Relaxed structures: P6/mmm TaB2(10-11) on P6/mmm NbB2(10-11)

1 cell of TaB2(10-11) on 1 of NbB2(10-11), with [1-210] along [1-210]; the film is strained by +0.5% and +0.4% in the plane and +0.0% along its normal. The learned potential PET-MAD placed the film on the substrate, for up to three pairs of terminations. DFT then relaxed up to 6 Å on each side of the interface, with the rest of the substrate held and the rest of the film rigid, and the same atoms of each slab alone.

The interface (24 B, 6 Nb and 6 Ta atoms), relaxed in r2SCAN+rVV10:
36
Lattice="3.0982 0 0 -1.5491 4.2684 0 0 0 38.4" pbc="T T F"
B 0.002 1.913 7.478
Nb 1.551 0.122 7.868
B 1.55 2.544 7.884
B 1.55 3.641 9.507
Nb 0.001 1.806 9.871
B 0 4.215 10.199
B 1.549 1.079 11.596
Nb 1.55 3.492 11.945
B 0 1.624 12.295
B 0 2.748 13.686
Nb 1.552 0.895 14.033
B 1.548 3.307 14.387
B 0.003 0.159 15.768
Nb 0.006 2.568 16.128
B 1.552 0.713 16.467
B 1.554 1.823 17.858
Nb 1.557 4.242 18.211
B 0.006 2.385 18.546
B 0.012 3.497 19.935
Ta 1.563 1.657 20.273
B 1.563 4.065 20.622
B 0.018 0.912 21.997
Ta 0.016 3.331 22.344
B 1.568 1.471 22.695
B 1.576 2.592 24.067
Ta 0.023 0.741 24.423
B 0.028 3.159 24.765
B 1.576 0.013 26.15
Ta 1.577 2.425 26.494
B 0.027 0.573 26.838
B 0.027 1.723 28.227
Ta 0.027 4.14 28.55
B 1.576 2.316 28.902
Ta 0.027 1.599 30.537
B 1.575 3.425 30.683
B 0.027 4.079 30.942

The strained slab of P6/mmm TaB2(10-11) alone (12 B and 6 Ta atoms), relaxed in r2SCAN+rVV10:
18
Lattice="3.0982 0 0 -1.5491 4.2684 0 0 0 24" pbc="T T F"
B -0.009 3.345 6.496
B 1.542 3.971 6.829
Ta 1.541 1.537 6.92
B -0.01 0.814 8.548
Ta -0.01 3.257 8.904
B 1.54 1.408 9.221
B 1.545 2.557 10.61
Ta -0.012 0.713 10.977
B -0.004 3.126 11.308
B -0.004 4.248 12.693
Ta 1.545 2.392 13.037
B -0.004 0.54 13.381
B -0.005 1.69 14.771
Ta -0.004 4.107 15.093
B 1.545 2.283 15.445
Ta -0.004 1.566 17.081
B 1.544 3.392 17.226
B -0.004 4.046 17.485
